Relaxed surfaces of Cu5O (I4/mmm)

Miller indices refer to the conventional cell with roughly a = 3.6 Å, c = 19.9 Å. A slab's termination, or an adsorbate's site, needn't be the most stable one. Unless it was free, the lattice is the bulk crystal's, which may come from another functional.

A (001) slab (10 Cu and 2 O atoms), relaxed in RPBE:
12
Lattice="3.6309 0 0 0 3.6309 0 0 0 22.9357" pbc="T T F"
O 0 0 6.929
Cu 1.815 0 7.649
Cu 0 1.815 7.649
Cu 1.815 1.815 9.595
Cu 0 0 9.654
Cu 1.815 0 11.468
Cu 0 1.815 11.468
Cu 0 0 13.282
Cu 1.815 1.815 13.341
Cu 1.815 0 15.287
Cu 0 1.815 15.287
O 0 0 16.006

A (001) slab with H added as an adsorbate (20 Cu, 1 H and 4 O atoms), relaxed in RPBE with the first 14 atoms held:
25
Lattice="3.6309 3.6309 0 -3.6309 3.6309 0 0 0 22.9357" pbc="T T F"
O 0 0 5.679
O 0 3.631 5.679
Cu 0 1.815 6.399
Cu -1.815 3.631 6.399
Cu 1.815 3.631 6.399
Cu 0 5.446 6.399
Cu -1.815 1.815 8.345
Cu 1.815 1.815 8.345
Cu 0 0 8.404
Cu 0 3.631 8.404
Cu 0 1.815 10.218
Cu -1.815 3.631 10.218
Cu 1.815 3.631 10.218
Cu 0 5.446 10.218
Cu 0 3.631 12.038
Cu 0 0 12.091
Cu -1.817 1.817 12.085
Cu -1.815 5.445 12.085
Cu 0 1.83 13.945
Cu 1.801 3.631 13.945
Cu -1.804 3.631 13.955
Cu 0 5.435 13.955
O 0.002 3.629 14.855
O -0.015 0.015 15.176
H -0.015 0.015 16.151

A (001) slab with O added as an adsorbate (20 Cu and 5 O atoms), relaxed in RPBE with the first 14 atoms held:
25
Lattice="3.6309 3.6309 0 -3.6309 3.6309 0 0 0 22.9357" pbc="T T F"
O 0 0 5.679
O 0 3.631 5.679
Cu 0 1.815 6.399
Cu -1.815 3.631 6.399
Cu 1.815 3.631 6.399
Cu 0 5.446 6.399
Cu -1.815 1.815 8.345
Cu 1.815 1.815 8.345
Cu 0 0 8.404
Cu 0 3.631 8.404
Cu 0 1.815 10.218
Cu -1.815 3.631 10.218
Cu 1.815 3.631 10.218
Cu 0 5.446 10.218
Cu 0.002 0.002 12.108
Cu -1.814 1.817 12.096
Cu 1.818 1.818 12.074
Cu 0.002 3.633 12.052
Cu -0.012 1.824 13.973
Cu -1.807 3.619 13.973
Cu 1.815 3.65 13.977
Cu 0.019 5.446 13.977
O 0.003 3.634 14.782
O 0.518 0.518 15.403
O 3.129 3.129 15.405

A (001) slab (20 Cu and 4 O atoms), relaxed in RPBE with the first 14 atoms held:
24
Lattice="3.6309 3.6309 0 -3.6309 3.6309 0 0 0 22.9357" pbc="T T F"
O 0 0 5.679
O 0 3.631 5.679
Cu 0 1.815 6.399
Cu -1.815 3.631 6.399
Cu 1.815 3.631 6.399
Cu 0 5.446 6.399
Cu -1.815 1.815 8.345
Cu 1.815 1.815 8.345
Cu 0 0 8.404
Cu 0 3.631 8.404
Cu 0 1.815 10.218
Cu -1.815 3.631 10.218
Cu 1.815 3.631 10.218
Cu 0 5.446 10.218
Cu 0 0 12.028
Cu 0 3.631 12.028
Cu -1.814 1.817 12.09
Cu 1.814 1.814 12.09
Cu 0.001 1.816 14.042
Cu -1.815 3.631 14.042
Cu 1.816 3.632 14.029
Cu 0.001 5.447 14.029
O 0 0 14.751
O 0.001 3.632 14.751
